Relaxed crystal structures

Ca2CdTeO6 (P21/c), relaxed in r2SCAN+rVV10:
{"group": "P2_1/c", "cell": {"a": 5.521, "b": 5.787, "c": 9.596, "beta": 124.36}, "sites": [["Ca", "4e", 0.228, 0.059, 0.7456], ["Cd", "2a", 0, 0, 0], ["Te", "2d", 0.5, 0, 0.5], ["O", "4e", 0.1644, 0.1768, 0.4499], ["O", "4e", 0.2617, 0.7237, 0.43], ["O", "4e", 0.3884, 0.0543, 0.2725]]}

Sr2CdTeO6 (P21/c), relaxed in r2SCAN+rVV10:
{"group": "P2_1/c", "cell": {"a": 5.751, "b": 5.821, "c": 9.972, "beta": 125.29}, "sites": [["Sr", "4e", 0.2411, 0.0395, 0.7495], ["Cd", "2a", 0, 0, 0], ["Te", "2d", 0.5, 0, 0.5], ["O", "4e", 0.1919, 0.1905, 0.4612], ["O", "4e", 0.2689, 0.7309, 0.455], ["O", "4e", 0.3502, 0.0242, 0.2706]]}

Sr2CdTeO6 (Fm-3m), relaxed in r2SCAN+rVV10:
{"group": "Fm-3m", "cell": {"a": 8.191}, "sites": [["Sr", "8c", 0.25, 0.25, 0.25], ["Cd", "4a", 0, 0, 0], ["Te", "4b", 0.5, 0.5, 0.5], ["O", "24e", 0.2671, 0, 0]]}

CdGeTeO6 (P312), relaxed in r2SCAN+rVV10:
{"group": "P312", "cell": {"a": 5.042, "c": 4.833}, "sites": [["Cd", "1a", 0, 0, 0], ["Ge", "1d", "1/3", "2/3", 0.5], ["Te", "1f", "2/3", "1/3", 0.5], ["O", "6l", 0.0046, 0.3731, 0.7183]]}

CdZrTeO6 (P312), relaxed in r2SCAN+rVV10:
{"group": "P312", "cell": {"a": 5.362, "c": 4.698}, "sites": [["Cd", "1a", 0, 0, 0], ["Zr", "1d", "1/3", "2/3", 0.5], ["Te", "1f", "2/3", "1/3", 0.5], ["O", "6l", -0.0235, 0.3521, 0.7257]]}
